Relaxed structures: R-3m LaCuO2(01-12) on P-3m1 AgScSe2(10-12)

3 cells of LaCuO2(01-12) on 2 of AgScSe2(10-12), with [2-1-10] along [1-210]; the film is strained by +3.7% and +1.4% in the plane and −2.9% along its normal. The learned potential PET-MAD placed the film on the substrate, for up to three pairs of terminations. DFT then relaxed up to 6 Å on each side of the interface, with the rest of the substrate held and the rest of the film rigid, and the same atoms of each slab alone.

The interface (20 Ag, 18 Cu, 18 La, 36 O, 20 Sc and 40 Se atoms), relaxed in r2SCAN+rVV10:
152
Lattice="3.8851 0 0 0 18.8386 0 0 0 53.76" pbc="T T F"
Se 1.942 3.783 7.211
Se 1.942 13.202 7.211
Se 1.943 0.106 7.567
Se 1.943 9.526 7.567
Sc 3.883 1.993 7.671
Sc 3.883 11.412 7.671
Ag 1.937 6.944 7.897
Ag 1.937 16.364 7.897
Se 3.883 6.162 9.591
Se 3.883 15.582 9.591
Ag 3.879 9.019 9.709
Ag 3.879 18.438 9.709
Sc 1.941 4.293 9.825
Sc 1.941 13.712 9.825
Se 0.001 2.423 10.234
Se 0.001 11.842 10.234
Se 1.942 8.6 11.914
Se 1.942 18.019 11.914
Ag 1.942 2.013 12.227
Sc 0 6.723 12.227
Ag 1.942 11.432 12.227
Sc 0 16.142 12.227
Se 1.942 4.845 12.541
Se 1.942 14.265 12.541
Se 0 1.584 14.268
Se 0 11.004 14.268
Ag 0 4.417 14.582
Sc 1.942 9.126 14.582
Ag 0 13.836 14.582
Sc 1.942 18.546 14.582
Se 0 7.249 14.895
Se 0 16.668 14.895
Se 1.942 3.988 16.622
Se 1.942 13.407 16.622
Sc 0 2.111 16.936
Ag 1.942 6.82 16.936
Sc 0 11.53 16.936
Ag 1.942 16.24 16.936
Se 1.942 0.233 17.25
Se 1.942 9.653 17.25
Se 0 6.391 18.976
Se 0 15.811 18.976
Sc 1.942 4.514 19.29
Ag 0 9.224 19.29
Sc 1.942 13.934 19.29
Ag 0 18.643 19.29
Se 0 2.637 19.604
Se 0 12.056 19.604
Se 1.942 8.795 21.331
Se 1.942 18.215 21.331
Ag 1.942 2.208 21.645
Sc 0 6.918 21.645
Ag 1.942 11.628 21.645
Sc 0 16.337 21.645
Se 1.942 5.041 21.958
Se 1.942 14.46 21.958
Se 0 1.78 23.685
Se 0 11.199 23.685
Ag 0 4.612 23.999
Sc 1.942 9.322 23.999
Ag 0 14.031 23.999
Sc 1.942 18.741 23.999
Se 0.001 7.457 24.297
Se 3.884 16.861 24.352
Se 1.943 4.272 26.051
Se 1.952 13.585 26.086
Sc 0.008 11.685 26.291
Sc 3.884 2.475 26.395
Ag 1.947 7.033 26.375
Ag 1.92 16.22 26.425
Se 1.938 0.578 26.623
Se 1.949 9.839 26.653
Ag 3.87 17.974 27.586
Se 0.007 6.693 28.405
Sc 1.95 4.738 28.883
Ag 0.004 9.329 28.852
Se 0.017 12.04 28.93
Sc 1.962 14.011 28.878
Se 0.006 2.84 29.041
Se 0.022 15.907 28.972
O 1.952 5.06 30.872
O 1.961 14.017 30.879
Cu 1.96 15.836 31.289
Cu 1.956 3.277 31.39
La 0.011 6.642 31.427
O 1.954 7.895 31.425
Cu 1.958 9.665 31.484
La 0.017 0.263 31.613
La 0.018 12.789 31.787
O 1.959 1.565 31.946
O 1.96 17.537 31.935
O 1.961 11.387 32.059
O 0.016 5.92 33.803
O 0.017 18.6 33.974
O 0.018 12.255 34.139
La 1.96 17.182 34.337
La 1.958 4.541 34.402
La 1.96 10.791 34.421
Cu 0.017 7.612 34.492
Cu 0.017 1.465 34.571
Cu 0.018 13.987 34.648
O 0.016 3.228 34.983
O 0.018 9.349 34.985
O 0.017 15.746 34.967
O 1.96 4.635 36.824
O 1.96 10.915 36.824
O 1.96 17.194 36.824
Cu 1.956 0.096 37.397
La 0.016 3.239 37.397
Cu 1.956 6.375 37.397
La 0.016 9.518 37.397
Cu 1.956 12.655 37.397
La 0.016 15.798 37.397
O 1.957 1.837 37.967
O 1.957 8.117 37.967
O 1.957 14.397 37.967
O 0.018 3.377 39.825
O 0.018 9.657 39.825
O 0.018 15.937 39.825
La 1.958 1.981 40.398
Cu 0.013 5.117 40.398
La 1.958 8.26 40.398
Cu 0.013 11.397 40.398
La 1.958 14.54 40.398
Cu 0.013 17.676 40.398
O 0.015 0.58 40.968
O 0.015 6.859 40.968
O 0.015 13.139 40.968
O 1.96 1.964 42.825
O 1.96 8.243 42.825
O 1.96 14.523 42.825
Cu 1.958 3.697 43.336
Cu 1.958 9.976 43.336
Cu 1.958 16.256 43.336
La 0.015 0.596 43.404
La 0.015 6.875 43.404
La 0.015 13.155 43.404
O 1.96 5.419 43.913
O 1.96 11.698 43.913
O 1.96 17.978 43.913
O 0.021 0.482 45.815
O 0.021 6.762 45.815
O 0.021 13.041 45.815
Cu 0.017 2.247 46.222
La 1.957 5.233 46.248
Cu 0.017 8.527 46.222
La 1.957 11.512 46.248
Cu 0.017 14.806 46.222
La 1.957 17.792 46.248
O 0.017 3.999 46.605
O 0.017 10.279 46.605
O 0.017 16.558 46.605

The strained slab of R-3m LaCuO2(01-12) alone (18 Cu, 18 La and 36 O atoms), relaxed in r2SCAN+rVV10:
72
Lattice="3.8851 0 0 0 18.8386 0 0 0 28.8" pbc="T T F"
O 1.96 1.126 6.644
O 1.96 7.406 6.644
O 1.96 13.685 6.644
La 0.017 6.167 7.034
La 0.017 12.446 7.034
La 0.017 18.726 7.034
Cu 1.96 2.868 7.057
Cu 1.96 9.147 7.057
Cu 1.96 15.427 7.057
O 1.96 4.633 7.445
O 1.96 10.913 7.445
O 1.96 17.192 7.445
O 0.017 6.006 9.373
O 0.017 12.286 9.373
O 0.018 18.565 9.373
Cu 0.018 1.446 9.934
La 1.96 4.549 9.885
Cu 0.018 7.726 9.934
La 1.96 10.828 9.885
Cu 0.018 14.005 9.934
La 1.96 17.108 9.885
O 0.017 3.169 10.46
O 0.017 9.449 10.46
O 0.017 15.728 10.46
O 1.96 4.572 12.323
O 1.96 10.852 12.323
O 1.96 17.131 12.323
Cu 1.956 0.033 12.895
La 0.016 3.176 12.895
Cu 1.956 6.312 12.895
La 0.016 9.455 12.895
Cu 1.956 12.592 12.895
La 0.016 15.735 12.895
O 1.957 1.775 13.466
O 1.957 8.054 13.466
O 1.957 14.334 13.466
O 0.018 3.314 15.324
O 0.018 9.594 15.324
O 0.018 15.874 15.324
La 1.959 1.918 15.896
Cu 0.014 5.054 15.896
La 1.959 8.197 15.896
Cu 0.014 11.334 15.896
La 1.959 14.477 15.896
Cu 0.014 17.613 15.896
O 0.015 0.517 16.467
O 0.015 6.796 16.467
O 0.015 13.076 16.467
O 1.96 1.901 18.323
O 1.96 8.18 18.323
O 1.96 14.46 18.323
Cu 1.959 3.634 18.834
Cu 1.959 9.914 18.834
Cu 1.959 16.193 18.834
La 0.015 0.533 18.903
La 0.015 6.812 18.903
La 0.015 13.092 18.903
O 1.961 5.356 19.412
O 1.961 11.636 19.412
O 1.961 17.915 19.412
O 0.022 0.419 21.314
O 0.022 6.699 21.314
O 0.022 12.978 21.314
Cu 0.017 2.184 21.721
La 1.958 5.17 21.747
Cu 0.017 8.464 21.721
La 1.958 11.45 21.747
Cu 0.017 14.743 21.721
La 1.958 17.729 21.747
O 0.017 3.937 22.104
O 0.017 10.216 22.104
O 0.017 16.496 22.104
